Relaxed crystal structures

KCuFeF6 (P21/c), relaxed in r2SCAN:
{"group": "P2_1/c", "cell": {"a": 7.403, "b": 9.981, "c": 6.744, "beta": 94.43}, "sites": [["Fe", "2a", 0, 0, 0], ["Fe", "2b", 0.5, 0, 0], ["Cu", "4e", 0.2591, 0.2309, 0.3238], ["K", "4e", 0.2384, 0.6131, 0.0046], ["F", "4e", 0.2447, 0.9818, 0.9118], ["F", "4e", 0.2451, 0.3307, 0.0855], ["F", "4e", 0.08, 0.0958, 0.2417], ["F", "4e", -0.0334, 0.1632, 0.8602], ["F", "4e", 0.4442, 0.0536, 0.2588], ["F", "4e", 0.4878, 0.1854, 0.9097]]}

K4Cu3MnF12 (P42/mmc), relaxed in r2SCAN:
{"group": "P4_2/mmc", "cell": {"a": 8.118, "c": 8.167}, "sites": [["Mn", "2a", 0, 0, 0], ["Cu", "2b", 0.5, 0.5, 0], ["Cu", "2c", 0, 0.5, 0], ["Cu", "2d", 0, 0.5, 0.5], ["K", "8n", 0.2571, 0.2571, 0.25], ["F", "2e", 0, 0, 0.25], ["F", "2f", 0.5, 0.5, 0.25], ["F", "4i", 0, 0.5, 0.2682], ["F", "4j", 0.2509, 0, 0], ["F", "4l", 0.2509, 0, 0.5], ["F", "4m", 0.2333, 0.5, 0], ["F", "4k", 0.2695, 0.5, 0.5]]}

K3Cu3MnF12 (P-1), relaxed in r2SCAN:
{"group": "P-1", "cell": {"a": 7.895, "b": 8.001, "c": 8.228, "alpha": 89.91, "beta": 89.8, "gamma": 90}, "sites": [["K", "2i", 0.2494, 0.2371, 0.2455], ["K", "2i", 0.2501, 0.2419, 0.7562], ["K", "2i", 0.2495, 0.7581, 0.7586], ["Cu", "1a", 0, 0, 0], ["Cu", "1b", 0, 0, 0.5], ["Cu", "1c", 0, 0.5, 0], ["Cu", "1d", 0.5, 0, 0], ["Cu", "1e", 0.5, 0.5, 0], ["Cu", "1f", 0.5, 0, 0.5], ["Mn", "1g", 0, 0.5, 0.5], ["Mn", "1h", 0.5, 0.5, 0.5], ["F", "2i", 0.0015, 0.239, 0.4913], ["F", "2i", 0.0068, 0.9961, 0.7752], ["F", "2i", 0.0076, 0.2662, 0.0092], ["F", "2i", 0.0097, 0.5027, 0.7231], ["F", "2i", 0.2346, 0.4921, 0.4942], ["F", "2i", 0.2477, 0.0076, 0.5072], ["F", "2i", 0.2509, 0.4978, 0.9912], ["F", "2i", 0.2652, 0.006, 0.9947], ["F", "2i", 0.4863, 0.5037, 0.7259], ["F", "2i", 0.4935, 0.2697, 0.498], ["F", "2i", 0.4949, 0.2612, 0.0102], ["F", "2i", 0.4958, 0.9914, 0.7304]]}

K3Cu3MnF12 (C2/c), relaxed in r2SCAN:
{"group": "C2/c", "cell": {"a": 11.405, "b": 11.432, "c": 7.912, "beta": 89.73}, "sites": [["Cu", "4a", 0, 0, 0], ["Cu", "4b", 0, 0.5, 0], ["Mn", "4c", 0.25, 0.25, 0], ["Cu", "4d", 0.25, 0.25, 0.5], ["K", "4e", 0, 0.7485, 0.25], ["K", "8f", 0.2517, -0.0006, 0.2498], ["F", "4e", 0, 0.9933, 0.25], ["F", "4e", 0, 0.5064, 0.25], ["F", "8f", 0.2545, 0.2506, 0.2351], ["F", "8f", 0.1381, 0.1336, 0.9984], ["F", "8f", 0.8789, 0.1142, 0.995], ["F", "8f", 0.8608, 0.3673, 0.991], ["F", "8f", 0.1223, 0.3838, 0.996]]}

K3Cu3AuF12 (C2/c), relaxed in r2SCAN:
{"group": "C2/c", "cell": {"a": 11.716, "b": 12.154, "c": 7.875, "beta": 89.39}, "sites": [["Cu", "4a", 0, 0, 0], ["Cu", "4b", 0, 0.5, 0], ["Au", "4c", 0.25, 0.25, 0], ["Cu", "4d", 0.25, 0.25, 0.5], ["K", "4e", 0, 0.7443, 0.25], ["K", "8f", 0.2528, -0.0023, 0.2535], ["F", "4e", 0, 0.9894, 0.25], ["F", "4e", 0, 0.5032, 0.25], ["F", "8f", 0.2565, 0.2644, 0.2509], ["F", "8f", 0.1328, 0.1315, 1.0058], ["F", "8f", 0.881, 0.1042, 0.9999], ["F", "8f", 0.8599, 0.3563, 0.9819], ["F", "8f", 0.1242, 0.4102, 0.9894]]}

KAuF4 (I4/mcm), no spin, relaxed in r2SCAN:
{"group": "I4/mcm", "cell": {"a": 5.987, "c": 11.402}, "sites": [["K", "4a", 0, 0, 0.25], ["Au", "4d", 0, 0.5, 0], ["F", "16l", 0.1629, 0.6629, 0.1188]]}

K3Cu2Mn2F12 (C2/m), relaxed in r2SCAN:
{"group": "C2/m", "cell": {"a": 8.037, "b": 11.431, "c": 6.941, "beta": 125.07}, "sites": [["K", "2a", 0, 0, 0], ["K", "4f", 0.25, 0.25, 0.5], ["Cu", "4e", 0.25, 0.25, 0], ["Mn", "2c", 0, 0, 0.5], ["Mn", "2d", 0, 0.5, 0.5], ["F", "4g", 0, 0.2416, 0], ["F", "4i", 0.2513, 0, 0.4889], ["F", "8j", 0.1087, 0.1178, 0.7292], ["F", "8j", 0.1271, 0.3688, 0.7468]]}

K3Cu3MnF12 (C2/c), relaxed in HSE06:
{"group": "C2/c", "cell": {"a": 11.61, "b": 11.628, "c": 7.934, "beta": 89.79}, "sites": [["Cu", "4a", 0, 0, 0], ["Cu", "4b", 0, 0.5, 0], ["Mn", "4c", 0.25, 0.25, 0], ["Cu", "4d", 0.25, 0.25, 0.5], ["K", "4e", 0, 0.7486, 0.25], ["K", "8f", 0.2514, -0.0004, 0.2499], ["F", "4e", 0, 0.9927, 0.25], ["F", "4e", 0, 0.506, 0.25], ["F", "8f", 0.2544, 0.2508, 0.2326], ["F", "8f", 0.1416, 0.1365, 0.9988], ["F", "8f", 0.8801, 0.1113, 0.9944], ["F", "8f", 0.8585, 0.3651, 0.9894], ["F", "8f", 0.1207, 0.3867, 0.995]]}

K3Cu3NiF12 (R-3m), relaxed in r2SCAN:
{"group": "R-3m", "cell": {"a": 11.158, "c": 6.821}, "sites": [["K", "9d", 0.5, 0, 0.5], ["Cu", "9e", 0.5, 0, 0], ["Ni", "3a", 0, 0, 0], ["F", "18g", 0.2545, 0, 0.5], ["F", "18h", 0.0854, 0.9146, 0.1622]]}

K3Cu3FeF12 (R-3), relaxed in r2SCAN:
{"group": "R-3", "cell": {"a": 11.355, "c": 6.937}, "sites": [["K", "9d", 0.5, 0, 0.5], ["Cu", "9e", 0.5, 0, 0], ["Fe", "3a", 0, 0, 0], ["F", "18f", 0.0114, 0.263, 0.4867], ["F", "18f", 0.0795, 0.1633, 0.1551]]}
